Relaxed structures: GaAs0.6875Sb0.3125/In0.0625Al0.9375As on In0.035Al0.965As(001)

Each layer is strained to the substrate's lattice, and an alloy is one quasirandom cell.

Bulk GaAs0.6875Sb0.3125, strained in its (001) plane (11 As, 16 Ga and 5 Sb atoms), relaxed in r2SCAN+rVV10:
32
Lattice="8.0327 0 0 0 8.0327 0 0 0 11.7907" pbc="T T T"
Ga 0.111 0.091 0.746
Ga 0.002 3.938 0.814
Ga 3.891 8.029 0.847
Ga 4.022 4.012 0.913
As 1.975 0.017 2.299
Sb 6.041 0.005 2.266
As 1.99 4.001 2.286
As 6.048 3.994 2.3
Ga 2.003 2.002 3.715
Ga 1.989 6.032 3.693
Ga 6.024 2.076 3.803
Ga 6.041 5.94 3.785
As 0.026 2.006 5.16
As 3.985 2.006 5.154
As 0.029 6.024 5.162
As 3.987 6.023 5.154
Ga 0.09 4.015 6.534
Ga 3.918 4.001 6.547
Ga 0.005 0.001 6.59
Ga 4.011 0.015 6.601
As 1.996 0.015 8.028
As 6.039 0.033 8.027
As 1.991 3.993 8.017
Sb 6.032 4.006 8.046
Ga 2.006 6.005 9.385
Ga 1.942 2.021 9.478
Ga 6.02 6.138 9.498
Ga 6.122 1.922 9.59
As 0.05 2.016 11.05
Sb 0.034 6.025 11.043
Sb 3.995 2.01 11.064
Sb 3.976 6.015 11.056

A superlattice of the two layers (22 Al, 42 As, 24 Ga, 2 In and 6 Sb atoms), relaxed in r2SCAN:
96
Lattice="8.0327 0 0 0 8.0327 0 0 0 34.7987" pbc="T T T"
Ga 0.072 8.029 0.718
Ga 3.933 8.03 0.722
Ga 0.002 4.02 0.834
Ga 4.014 4.017 0.871
As 2.005 8.03 2.204
Sb 6.019 8.026 2.247
As 2.002 4.021 2.273
As 6.03 4.018 2.285
Ga 2.005 1.985 3.65
Ga 2.014 6.05 3.667
Ga 6.025 2.082 3.766
Ga 6.018 5.945 3.782
As 0.034 2.002 5.117
As 3.98 2.004 5.12
As 0.035 6.032 5.125
As 3.982 6.029 5.165
Ga 0.095 4.015 6.499
Ga 3.917 3.992 6.537
Ga 0.006 0.003 6.559
Ga 4.01 0.026 6.595
As 1.988 0.02 8.012
As 6.047 0.034 8.011
As 1.986 3.991 8.008
Sb 6.042 4.002 8.033
Ga 2.003 6.01 9.375
Ga 1.936 2.017 9.472
Ga 6.027 6.141 9.489
Ga 6.131 1.914 9.585
Sb 3.976 6.035 11.045
As 0.053 2.007 11.058
Sb 3.995 1.992 11.053
Sb 0.039 6.032 11.052
Ga 0.119 0.093 12.57
Ga 0.002 3.934 12.605
Ga 4.025 4.012 12.661
Ga 3.884 8.03 12.667
Sb 6.042 0.013 14.087
As 2.012 3.996 14.053
As 6.028 3.991 14.064
As 1.977 0.02 14.151
Ga 2.025 2.046 15.544
Ga 2.002 5.987 15.505
Ga 6.003 2.103 15.607
Ga 6.03 5.917 15.568
As 0.014 2.129 16.943
As 0.016 5.901 16.937
As 3.998 2.031 17.028
As 4.001 6 16.98
Al 4.014 8.021 18.412
In 8.031 8.03 18.42
Al 0.019 4.016 18.471
Al 3.996 4.027 18.453
As 2.012 4.019 19.903
As 6.02 4.02 19.867
As 2.107 8.027 19.94
As 5.922 8.028 19.937
Al 2.025 2.013 21.325
Al 6.007 2.021 21.312
Al 2.022 6.018 21.333
Al 6.009 6.01 21.32
As 8.029 2.005 22.723
As 8.029 6.027 22.731
As 4.019 2.015 22.752
As 4.019 6.016 22.755
Al 4.018 0 24.164
Al 8.03 0.001 24.158
Al 4.016 4.015 24.158
Al 8.032 4.014 24.152
As 2.007 0 25.585
As 6.024 0 25.585
As 2.017 4.015 25.566
As 6.014 4.015 25.566
Al 2.024 2.019 26.995
Al 6.007 2.017 26.992
Al 2.024 6.013 26.994
Al 6.008 6.015 26.991
As 4.018 2.001 28.446
As 8.029 2.096 28.36
As 8.03 5.936 28.361
As 4.018 6.032 28.444
In 0 0 29.895
Al 4.016 0 29.889
Al 4.024 4.017 29.859
Al 8.022 4.015 29.86
As 2.007 4.015 31.261
As 6.022 4.015 31.301
As 2.109 0 31.414
As 5.923 0 31.415
Al 2.024 2.057 32.742
Al 2.023 5.973 32.74
Al 6.006 2.036 32.771
Al 6.006 5.996 32.769
As 0.013 5.993 34.146
As 0.013 2.039 34.152
As 4 2.058 34.187
As 4 5.972 34.183
